Relaxed structures from a DFT study of an O vacancy near the interface of GeO2 on Ge(001)

They can include metastable forms and reference structures, such as a clean host or a free molecule. Learned potentials proposed many of the starting structures, and made any amorphous part.

A periodic cell (Ge248H12O125, charge +1, net moment 1 μB), relaxed in HSE06:
385
Lattice="11.3532 11.3532 0 -11.3532 11.3532 0 0.4811 -0.3806 28.5721" pbc="T T T"
H 4.385 9.152 0.056
H -7.034 9.306 0.081
O -6.29 16.175 0.084
O 4.961 16.243 0.117
O 6.039 11.553 0.51
O -5.538 11.923 0.577
O -2.799 8.238 0.814
O -8.182 14.182 0.805
O 3.154 14.187 0.818
O -2.719 19.581 0.804
H -0.21 5.433 1.022
H -0.201 16.807 1.093
Ge 1.993 7.418 1.318
Ge -1.617 9.476 1.329
Ge 7.229 12.632 1.263
Ge -4.13 12.714 1.33
Ge -9.379 13.019 1.426
Ge 1.967 12.998 1.405
Ge 2.051 18.871 1.4
Ge -1.573 20.802 1.408
Ge -1.182 4.361 1.518
Ge 3.858 9.133 1.477
Ge -7.452 9.228 1.533
Ge -7.056 15.388 1.473
Ge 4.27 15.384 1.497
Ge -1.162 15.725 1.591
Ge -3.918 18.466 1.564
Ge -3.912 7.106 1.659
Ge 0.176 2.754 2.74
Ge 2.948 5.624 2.737
Ge 0.17 8.389 2.673
Ge -8.308 11.209 2.734
Ge -2.754 11.189 2.679
Ge 3.041 11.157 2.674
Ge 8.626 11.204 2.686
Ge 5.741 8.34 2.838
Ge -5.447 14.142 2.823
Ge 0.184 14.081 2.758
Ge 5.9 14.08 2.763
Ge 2.938 16.975 2.765
Ge 0.182 19.745 2.758
Ge -5.606 8.357 2.884
Ge -2.627 5.577 3.02
Ge -2.668 16.957 3.007
Ge 1.514 9.874 4.137
Ge -1.28 12.607 4.098
Ge 4.479 12.583 4.131
Ge 10.098 12.618 4.101
Ge 1.553 4.191 4.18
Ge 7.189 9.845 4.162
Ge -9.818 9.895 4.188
Ge -4.166 9.864 4.196
Ge -6.859 12.622 4.172
Ge 1.54 15.533 4.199
Ge 4.406 6.896 4.263
Ge -1.156 7.028 4.268
Ge -4.111 15.515 4.319
Ge 7.242 15.472 4.271
Ge 4.392 18.263 4.285
Ge -1.177 18.361 4.293
Ge -8.337 14.085 5.54
Ge 3.026 14.065 5.525
Ge -2.644 2.682 5.594
Ge -8.389 8.421 5.603
Ge -2.68 8.446 5.579
Ge 2.963 8.416 5.564
Ge 0.115 11.247 5.595
Ge 5.849 11.242 5.646
Ge -11.239 11.262 5.622
Ge -2.645 14.041 5.601
Ge -2.688 19.808 5.585
Ge 0.202 5.576 5.678
Ge -5.506 11.257 5.675
Ge -5.548 16.895 5.718
Ge 0.187 16.913 5.697
Ge 5.814 16.867 5.687
Ge -1.252 4.134 7.024
Ge -4.089 7.004 6.998
Ge -6.953 9.822 7.033
Ge -1.288 9.841 7.043
Ge 4.396 9.813 7.008
Ge -9.78 12.695 6.98
Ge 1.569 12.682 6.963
Ge 7.283 12.653 7.045
Ge -1.259 15.477 7.046
Ge -4.093 18.374 7.018
Ge 1.608 7.003 7.063
Ge 10.057 9.847 7.051
Ge -4.067 12.666 7.061
Ge 4.393 15.446 7.057
Ge -6.966 15.459 7.072
Ge 1.593 18.352 7.074
Ge 0.175 2.733 8.449
Ge -2.683 5.577 8.41
Ge -5.508 8.405 8.439
Ge 0.144 8.407 8.444
Ge 5.834 8.417 8.447
Ge -8.38 11.267 8.408
Ge 2.977 11.258 8.393
Ge 0.182 14.074 8.448
Ge -2.69 16.936 8.419
Ge 3.002 5.567 8.488
Ge -2.675 11.25 8.496
Ge 8.669 11.253 8.502
Ge -5.511 14.07 8.467
Ge 5.847 14.059 8.457
Ge 3.004 16.91 8.477
Ge 0.133 19.764 8.453
Ge -4.096 4.174 9.834
Ge -9.779 9.842 9.83
Ge 1.583 9.835 9.825
Ge -6.963 12.659 9.85
Ge 4.389 12.652 9.841
Ge -4.103 15.538 9.843
Ge -1.236 1.323 9.886
Ge 1.572 4.145 9.898
Ge -6.911 6.986 9.871
Ge -1.28 6.981 9.857
Ge 4.44 6.991 9.883
Ge -4.114 9.825 9.89
Ge 7.23 9.83 9.899
Ge -1.231 12.669 9.887
Ge 1.575 15.492 9.892
Ge -1.289 18.336 9.866
Ge -8.341 8.445 11.246
Ge -2.661 14.146 11.243
Ge 0.184 -0.123 11.284
Ge 3.013 2.724 11.312
Ge -2.662 2.79 11.253
Ge -5.509 5.552 11.289
Ge 0.135 5.571 11.286
Ge 5.837 5.559 11.305
Ge -2.687 8.398 11.299
Ge 3.01 8.443 11.263
Ge 8.653 8.398 11.309
Ge -5.577 11.243 11.277
Ge 0.194 11.223 11.277
Ge 5.769 11.245 11.287
Ge 3.016 14.072 11.304
Ge 0.137 16.923 11.278
Ge 1.585 7.01 12.637
Ge -4.153 12.749 12.57
Ge 7.194 12.748 12.581
Ge 1.587 18.371 12.617
Ge 1.619 1.262 12.717
Ge -1.259 4.166 12.742
Ge 4.419 4.157 12.744
Ge -4.121 6.976 12.713
Ge 7.222 6.981 12.734
Ge -1.22 9.808 12.687
Ge 10.118 9.813 12.691
Ge 1.622 12.611 12.711
Ge -1.261 15.519 12.733
Ge 4.423 15.509 12.73
Ge -6.979 9.846 12.753
Ge 4.372 9.844 12.769
Ge -2.721 11.332 13.886
Ge 8.61 11.321 13.906
Ge 0.211 2.694 14.085
Ge 2.958 5.611 14.098
Ge -5.574 8.382 14.126
Ge 0.229 8.381 14.127
Ge 0.211 14.046 14.071
Ge -5.502 14.072 14.145
Ge 5.847 14.08 14.146
Ge 2.966 16.977 14.068
Ge 0.233 19.74 14.11
Ge -2.69 5.606 14.155
Ge 5.768 8.383 14.161
Ge -2.689 16.954 14.154
Ge -8.365 11.246 14.269
Ge 2.982 11.248 14.276
Ge -4.052 9.88 15.295
Ge 7.282 9.882 15.346
Ge -1.289 12.621 15.376
Ge 10.052 12.621 15.374
Ge 1.605 4.135 15.499
Ge 1.606 15.504 15.458
Ge -1.188 18.334 15.53
Ge -4.101 4.173 15.564
Ge -1.196 6.975 15.552
Ge 4.258 7.039 15.631
Ge -6.845 12.631 15.648
Ge 4.495 12.645 15.648
Ge -4.094 15.513 15.566
Ge 4.277 18.397 15.593
Ge 1.543 9.785 15.713
Ge 1.546 21.138 15.702
Ge -2.205 8.959 16.556
Ge 9.16 8.951 16.563
Ge -0.472 10.776 16.718
Ge 10.884 10.78 16.71
Ge -2.414 2.898 16.797
Ge -2.392 14.255 16.806
Ge 3.319 3.052 16.919
Ge -0.026 5.284 16.894
Ge 5.636 5.458 16.867
Ge -5.319 11.157 16.889
Ge 5.993 11.174 16.922
Ge 3.306 14.435 16.887
Ge -0.011 16.647 16.866
Ge 5.632 16.829 16.866
Ge 2.963 19.775 17.243
O -1.263 4.106 17.334
Ge 2.934 8.428 17.285
O -1.258 15.486 17.325
O 4.488 4.259 17.509
O 4.476 15.632 17.492
H -4.418 12.011 17.782
H 6.893 12.025 17.816
H 0.572 5.682 18.225
O -4.97 6.428 18.166
O 6.431 6.377 18.172
O 8.47 8.741 18.19
O -2.956 8.823 18.164
H 0.606 17.027 18.191
O -0.507 11.489 18.35
O 10.839 11.491 18.348
O 8.44 13.51 18.331
O 2.524 2.488 18.397
Ge -6.647 9.75 18.372
Ge 4.677 9.754 18.405
O -2.822 13.535 18.371
O 2.477 13.895 18.354
O 2.122 18.778 18.52
O 2.061 7.508 18.596
O 3.866 11.008 19.345
O -7.373 11.101 19.257
O -0.689 7.553 19.367
O -0.621 18.797 19.428
O -5.85 8.744 19.599
O 5.564 8.736 19.558
O -4.601 15.229 19.551
O 6.735 15.26 19.568
Ge -5.002 7.228 19.719
Ge 6.4 7.223 19.693
Ge -2.184 8.432 19.67
Ge -2.102 19.712 19.692
O 1.138 21.053 19.654
Ge 0.94 8.039 19.838
Ge 8.216 14.345 19.835
Ge 1.029 19.322 19.779
O 1.07 9.774 19.852
Ge -0.322 10.828 19.94
Ge 11.125 10.761 19.891
Ge -3.074 14.398 19.853
Ge 2.559 14.393 20.017
Ge 2.616 2.973 20.065
O -1.729 3.935 20.203
O 3.856 4.178 20.285
O -1.75 15.443 20.275
O 3.841 15.535 20.273
O -3.412 7.48 20.434
O 1.101 15.241 20.434
O 1.128 3.747 20.506
O 7.972 7.465 20.462
O 9.764 9.827 20.5
O -1.705 9.897 20.499
Ge -5.834 15.748 20.683
Ge 5.495 15.783 20.699
O 5.666 6.132 20.89
O -5.728 6.152 20.901
Ge -7.336 11.603 20.909
O 0.25 0.672 20.953
Ge 3.844 11.635 20.955
O 0.016 12.167 20.966
O 2.749 12.977 21.003
O -8.42 12.949 21.079
O 7.951 13.235 21.152
O -3.276 13.305 21.194
Ge -0.403 3.854 21.322
O -5.716 12.088 21.337
Ge -0.378 15.36 21.342
O 5.478 12.09 21.358
O 1.428 18.904 21.427
O 1.23 7.508 21.477
O -7.791 10.25 21.898
O -0.504 5.369 22.128
O 3.281 10.451 22.09
Ge -4.753 13.296 22.127
Ge 6.49 13.281 22.11
O -0.414 16.897 22.145
O -5.437 14.911 22.165
O 5.857 14.909 22.169
O 5.193 8.36 22.401
Ge 0.004 1.055 22.629
O -0.649 2.663 22.567
O -5.618 8.41 22.577
O -0.527 14.22 22.649
Ge -0.132 12.524 22.663
Ge 0.331 6.73 22.765
Ge 0.682 18.068 22.767
Ge -6.875 9.501 23.166
Ge 4.21 9.53 23.228
Ge 5.778 6.95 23.317
O 10.264 11.228 23.255
O -1.343 11.482 23.299
O -0.999 7.589 23.542
O 3.554 13.966 23.581
O 1.41 1.015 23.653
O 3.468 2.958 23.711
O -3.615 6.404 23.722
O 1.261 12.303 23.688
O 6.876 12.876 23.743
Ge -5.162 7.199 23.774
O -4.362 12.904 23.76
O 1.978 17.439 23.754
O 4.317 6.115 23.944
H 4.028 14.736 23.909
O -0.339 19.037 23.854
H 3.755 3.837 23.986
O 1.484 6.33 24.004
O 4.806 17.475 24.013
O -8.062 8.586 24.065
O -6.268 10.812 24.143
O 3.072 8.703 24.257
O 5.073 10.646 24.252
O 7.984 10.401 24.503
Ge 3.317 18.259 24.523
Ge 2.149 2.28 24.604
Ge -2.106 6.743 24.616
Ge 2.969 7.003 24.628
Ge 6.567 11.416 24.624
Ge 2.257 13.405 24.586
O 6.455 7.92 24.657
O -3.385 10.394 24.679
Ge -4.757 11.475 24.661
Ge 9.557 11.098 24.838
O 0.97 3.519 24.903
Ge -1.789 11.111 24.948
O -1.295 5.284 25.128
O 1.355 14.793 25.12
O -5.269 8.261 25.169
O -0.727 16.719 25.36
Ge -0.89 18.443 25.399
O -0.747 9.851 25.542
H 9.569 12.378 25.647
O 10.391 9.801 25.7
H -1.82 12.322 25.854
O 2.974 12.539 25.903
Ge -0.127 4.308 25.985
O -2.595 7.675 26.023
O -8.541 12.844 26.013
O -2.417 18.853 26.066
Ge 7.202 7.783 26.196
Ge 0.235 15.523 26.192
O 6.475 11.912 26.296
O -4.93 12.038 26.305
O 3.089 18.141 26.258
O 2.967 6.767 26.355
Ge -4.233 8.031 26.537
O -9.61 10.142 26.491
O 1.779 9.959 26.694
O 0.364 19.043 26.677
O -1.015 3.012 26.769
Ge 0.147 9.403 26.947
O -0.795 14.313 26.9
Ge 0.203 20.865 26.926
O 6.498 6.4 26.972
O 0.313 7.676 27.039
O 6.819 9.202 27.148
Ge 2.727 11.342 27.117
Ge -8.653 11.496 27.078
O 0.836 5.065 27.235
O -4.926 6.611 27.259
O -7.127 10.75 27.449
O 1.127 16.406 27.424
Ge 1.643 6.614 27.505
O -4.443 9.455 27.518
Ge 6.012 10.729 27.479
Ge 1.867 17.991 27.492
O 4.271 10.689 27.584
Ge -5.391 10.94 27.561
O -3.145 15.636 27.642
O -3.288 4.301 27.687
Ge -2.013 3.208 28.204
Ge -1.918 14.545 28.258
Ge -4.356 16.73 28.302
Ge -4.421 5.416 28.434
O -0.614 9.936 28.429
O 1.824 12.034 28.441
O -9.541 11.979 28.494
O 8.636 12.971 28.512
O -0.324 21.142 28.535
O -2.68 12.986 28.567

A periodic cell (Ge248H12O125), relaxed in HSE06:
385
Lattice="11.3532 11.3532 0 -11.3532 11.3532 0 0.4811 -0.3806 28.5721" pbc="T T T"
O -3.167 13.373 0.002
H 4.389 9.17 0.065
H -7.033 9.311 0.077
O -6.27 16.156 0.106
O 4.969 16.245 0.127
O 5.936 11.702 0.523
O -5.541 11.928 0.568
O -2.796 8.253 0.821
O -8.181 14.184 0.816
O 3.156 14.194 0.829
O -2.699 19.558 0.826
H -0.201 5.448 1.032
H -0.196 16.805 1.101
Ge 1.993 7.417 1.304
Ge -1.607 9.488 1.333
Ge -4.137 12.715 1.33
Ge 7.214 12.669 1.27
Ge -9.383 13.021 1.421
Ge 1.98 12.992 1.41
Ge 2.034 18.874 1.386
Ge -1.574 20.803 1.413
Ge -1.178 4.376 1.518
Ge 3.859 9.129 1.482
Ge -7.46 9.226 1.526
Ge -7.056 15.389 1.487
Ge 4.271 15.391 1.506
Ge -1.159 15.722 1.593
Ge -3.907 18.454 1.589
Ge -3.907 7.117 1.66
Ge 0.173 2.759 2.737
Ge 2.946 5.634 2.738
Ge 0.182 8.396 2.672
Ge -8.312 11.21 2.73
Ge -2.755 11.193 2.681
Ge 3.056 11.158 2.682
Ge 8.609 11.208 2.673
Ge 5.746 8.339 2.842
Ge -5.449 14.14 2.832
Ge 0.19 14.077 2.757
Ge 5.905 14.105 2.786
Ge 2.93 16.984 2.76
Ge 0.181 19.75 2.765
Ge -5.61 8.362 2.881
Ge -2.621 5.59 3.023
Ge -2.655 16.951 3.026
Ge 1.52 9.88 4.14
Ge -1.279 12.61 4.1
Ge 4.486 12.59 4.138
Ge 10.089 12.62 4.091
Ge 1.554 4.195 4.178
Ge 7.187 9.848 4.163
Ge -9.817 9.898 4.19
Ge -4.168 9.868 4.195
Ge -6.862 12.619 4.174
Ge 1.541 15.534 4.197
Ge -4.105 4.139 4.284
Ge 4.408 6.897 4.267
Ge -1.149 7.04 4.269
Ge -4.107 15.511 4.327
Ge 4.388 18.269 4.281
Ge -1.168 18.362 4.303
Ge -8.338 14.087 5.541
Ge 3.029 14.07 5.527
Ge -2.642 2.687 5.595
Ge -8.388 8.425 5.605
Ge 2.966 8.418 5.566
Ge -2.68 8.452 5.579
Ge -11.244 11.268 5.617
Ge 0.117 11.25 5.597
Ge -2.641 14.04 5.608
Ge -2.686 19.811 5.586
Ge 0.204 5.58 5.678
Ge 5.853 11.246 5.652
Ge -5.507 11.257 5.678
Ge -5.546 16.895 5.721
Ge 0.194 16.913 5.704
Ge 5.812 16.881 5.692
Ge -1.249 4.138 7.025
Ge -4.089 7.012 7.002
Ge -6.951 9.823 7.037
Ge -1.287 9.844 7.044
Ge 4.399 9.816 7.011
Ge -9.783 12.697 6.979
Ge 1.571 12.686 6.964
Ge 7.287 12.658 7.048
Ge -4.091 18.376 7.019
Ge 1.61 7.005 7.065
Ge 10.059 9.85 7.051
Ge -4.066 12.664 7.065
Ge -6.965 15.459 7.073
Ge -1.256 15.479 7.05
Ge 4.395 15.451 7.059
Ge 1.598 18.354 7.079
Ge -2.684 5.58 8.409
Ge -5.507 8.409 8.445
Ge 0.144 8.409 8.445
Ge 5.837 8.419 8.449
Ge -8.381 11.268 8.408
Ge 2.978 11.262 8.394
Ge -2.687 16.938 8.421
Ge 0.176 2.736 8.451
Ge 3.003 5.568 8.49
Ge -2.674 11.25 8.5
Ge 8.672 11.256 8.504
Ge -5.51 14.07 8.468
Ge 0.185 14.076 8.451
Ge 5.849 14.064 8.459
Ge 3.009 16.912 8.482
Ge 0.136 19.766 8.454
Ge -4.093 4.177 9.835
Ge -9.776 9.842 9.832
Ge 1.585 9.838 9.825
Ge 4.392 12.654 9.842
Ge -4.101 15.538 9.844
Ge -1.233 1.325 9.889
Ge 1.573 4.146 9.899
Ge -6.907 6.988 9.876
Ge -1.281 6.982 9.856
Ge 4.442 6.993 9.884
Ge -4.112 9.826 9.895
Ge 7.233 9.833 9.901
Ge -6.963 12.658 9.85
Ge -1.228 12.67 9.888
Ge 1.578 15.493 9.895
Ge -1.286 18.338 9.868
Ge -2.657 14.146 11.244
Ge 0.188 -0.122 11.286
Ge 3.014 2.723 11.312
Ge -2.66 2.792 11.255
Ge -5.506 5.554 11.292
Ge 0.133 5.572 11.285
Ge 5.841 5.559 11.304
Ge -8.339 8.444 11.252
Ge -2.686 8.397 11.303
Ge 3.011 8.446 11.262
Ge 8.657 8.4 11.31
Ge -5.576 11.242 11.279
Ge 0.196 11.224 11.279
Ge 5.772 11.247 11.288
Ge 3.019 14.072 11.307
Ge 0.14 16.925 11.281
Ge 1.584 7.012 12.631
Ge -4.15 12.746 12.568
Ge 7.197 12.749 12.584
Ge 1.589 18.369 12.625
Ge 1.622 1.261 12.721
Ge -1.257 4.166 12.745
Ge 4.421 4.156 12.742
Ge -4.118 6.975 12.719
Ge 7.225 6.981 12.734
Ge -1.217 9.807 12.688
Ge 10.124 9.814 12.693
Ge 1.624 12.611 12.714
Ge -1.256 15.519 12.735
Ge 4.426 15.51 12.731
Ge -6.977 9.844 12.758
Ge 4.373 9.847 12.769
Ge -2.72 11.328 13.887
Ge 8.617 11.322 13.906
Ge 0.214 2.694 14.088
Ge 2.956 5.614 14.087
Ge -5.572 8.379 14.133
Ge 0.234 8.383 14.128
Ge 0.213 14.045 14.075
Ge -5.498 14.068 14.138
Ge 5.847 14.082 14.147
Ge 2.967 16.97 14.073
Ge 0.235 19.741 14.118
Ge -2.686 5.604 14.16
Ge 5.767 8.382 14.157
Ge -2.685 16.953 14.153
Ge -8.362 11.245 14.274
Ge 2.983 11.249 14.279
Ge -4.046 9.875 15.299
Ge 7.285 9.881 15.336
Ge -1.289 12.618 15.377
Ge 10.058 12.62 15.38
Ge 1.614 4.136 15.493
Ge 1.611 15.496 15.468
Ge -1.188 18.332 15.536
Ge -4.098 4.169 15.568
Ge -1.187 6.974 15.552
Ge 4.252 7.037 15.619
Ge -6.837 12.63 15.646
Ge 4.496 12.649 15.648
Ge -4.094 15.51 15.555
Ge 4.278 18.39 15.599
Ge 1.549 9.781 15.719
Ge 1.549 21.138 15.711
Ge -2.197 8.955 16.56
Ge 9.161 8.954 16.56
Ge -0.468 10.775 16.721
Ge 10.884 10.776 16.718
Ge -2.408 2.898 16.802
Ge 5.643 5.465 16.846
Ge -2.398 14.252 16.801
Ge 3.328 3.053 16.912
Ge -0.014 5.284 16.892
Ge -5.318 11.15 16.891
Ge 5.997 11.176 16.907
Ge 3.306 14.427 16.91
Ge -0.01 16.643 16.869
Ge 5.634 16.821 16.872
O -1.256 4.11 17.326
Ge 2.942 8.424 17.291
O -1.258 15.48 17.312
Ge 2.962 19.766 17.251
O 4.498 4.263 17.497
O 4.474 15.631 17.502
H -4.419 12.002 17.788
H 6.9 12.029 17.795
O 6.466 6.451 18.072
H 0.586 5.68 18.223
O -4.961 6.423 18.162
O -2.944 8.806 18.166
O 8.483 8.793 18.19
H 0.605 17.017 18.197
O 8.456 13.516 18.337
O 2.51 2.455 18.362
Ge -6.64 9.734 18.372
Ge 4.687 9.765 18.393
O -0.514 11.488 18.351
O 10.811 11.465 18.36
O -2.829 13.531 18.36
O 2.476 13.885 18.372
O 2.116 18.778 18.528
O 2.066 7.5 18.594
O -7.374 11.081 19.25
O 3.892 11.04 19.309
O -0.675 7.538 19.368
O -0.628 18.793 19.401
O 5.608 8.772 19.523
O -4.585 15.257 19.523
Ge 6.381 7.221 19.648
O -5.841 8.73 19.598
O 6.738 15.254 19.569
Ge -4.996 7.211 19.723
Ge -2.17 8.413 19.674
Ge -2.118 19.694 19.688
O 1.125 21.05 19.667
Ge 0.954 8.03 19.848
O 1.075 9.766 19.82
Ge -3.082 14.401 19.843
Ge 8.225 14.352 19.843
Ge 1.013 19.318 19.783
Ge 11.099 10.743 19.911
Ge -0.315 10.817 19.937
Ge 2.589 2.928 20.038
Ge 2.571 14.345 20.05
O -1.74 3.97 20.214
O 3.841 4.104 20.235
O -1.725 15.408 20.256
O 3.854 15.491 20.294
O 7.966 7.407 20.408
O -3.405 7.465 20.434
O 1.099 3.707 20.46
O 9.757 9.789 20.529
O -1.696 9.882 20.497
O 1.119 15.204 20.472
Ge -5.86 15.758 20.634
O 5.517 6.134 20.703
Ge 5.505 15.76 20.716
O -5.732 6.135 20.898
Ge -7.354 11.582 20.904
O 0.21 0.666 20.961
Ge 3.876 11.586 20.958
O 0.025 12.151 20.968
O 2.755 12.92 21.019
O -8.467 12.902 21.057
O 7.981 13.235 21.155
O -3.305 13.296 21.169
Ge -0.402 3.865 21.322
O -5.74 12.069 21.341
O 5.499 12.131 21.296
Ge -0.377 15.331 21.351
O 1.397 18.893 21.433
O 1.237 7.522 21.489
O -7.803 10.224 21.888
O 3.363 10.333 22.018
O -0.456 5.377 22.133
Ge -4.783 13.306 22.102
Ge 6.517 13.266 22.114
O -5.471 14.908 22.11
O -0.422 16.87 22.15
O 5.898 14.906 22.187
O 5.343 8.282 22.446
Ge -0.005 1.067 22.639
O -0.657 2.675 22.566
O -5.633 8.4 22.578
Ge -0.119 12.502 22.666
O -0.546 14.19 22.654
Ge 0.368 6.738 22.798
Ge 0.651 18.058 22.776
Ge 4.312 9.422 23.194
Ge -6.887 9.495 23.166
O 10.264 11.244 23.282
O -1.319 11.443 23.294
Ge 6.033 6.83 23.425
O -1.005 7.583 23.534
O 1.423 1.041 23.634
O 3.533 14.013 23.578
O 3.484 3 23.723
O -3.628 6.401 23.72
O 1.278 12.3 23.691
O 6.921 12.845 23.736
O -4.388 12.916 23.737
Ge -5.177 7.19 23.776
O 1.954 17.442 23.763
H 3.733 3.911 23.943
H 4.039 14.747 23.94
O -0.374 19.029 23.855
O 4.349 6.069 23.964
O 4.786 17.472 24.021
O 1.488 6.365 24.06
O -8.075 8.585 24.069
O 5.033 10.732 24.134
O -6.288 10.81 24.141
O 3.094 8.692 24.215
O 7.973 10.371 24.511
Ge 3.295 18.259 24.527
Ge 2.162 2.306 24.59
Ge -2.112 6.743 24.605
Ge 3.057 6.991 24.611
Ge 6.545 11.379 24.6
Ge -4.777 11.491 24.642
Ge 2.253 13.424 24.587
O -3.409 10.406 24.655
O 0.962 3.522 24.899
O 6.161 8.077 24.879
Ge -1.808 11.105 24.938
Ge 9.526 11.1 24.851
O -1.312 5.282 25.129
O 1.308 14.799 25.09
O -5.285 8.255 25.169
O -0.777 16.726 25.374
Ge -0.969 18.449 25.393
O -0.815 9.83 25.574
O 10.379 9.81 25.711
H 9.525 12.374 25.668
H -1.833 12.333 25.823
O 2.967 12.611 25.94
Ge -0.122 4.326 25.978
O -2.612 7.662 26.021
O -8.545 12.841 25.995
O -2.495 18.876 26.031
Ge 0.205 15.529 26.178
Ge 7.119 7.867 26.258
O 6.457 11.894 26.272
O -4.941 12.048 26.291
O 3.065 18.151 26.263
O 2.976 6.822 26.369
Ge -4.244 8.033 26.532
O -9.615 10.132 26.5
O 1.738 10.021 26.629
O 0.326 19.038 26.674
O -1.005 3.029 26.774
O -0.804 14.309 26.903
Ge 0.191 20.859 26.927
Ge 0.136 9.428 26.954
O 6.488 6.46 27.077
O 0.303 7.706 27.104
Ge 2.73 11.354 27.098
Ge -8.662 11.499 27.065
O 0.833 5.091 27.229
O -4.942 6.625 27.277
O 6.91 9.258 27.333
O -7.135 10.758 27.449
O 1.107 16.403 27.412
Ge 1.654 6.637 27.482
O -4.448 9.464 27.507
O 4.259 10.658 27.543
Ge 6.006 10.754 27.498
Ge -5.398 10.949 27.548
Ge 1.823 17.997 27.479
O -3.285 4.316 27.687
O -3.139 15.651 27.651
Ge -2.007 3.226 28.202
Ge -1.922 14.55 28.26
Ge -4.348 16.736 28.33
Ge -4.419 5.426 28.438
O -0.606 9.97 28.448
O -9.544 11.992 28.485
O 1.842 12.009 28.456
O 8.645 12.991 28.526
O -0.313 21.134 28.545
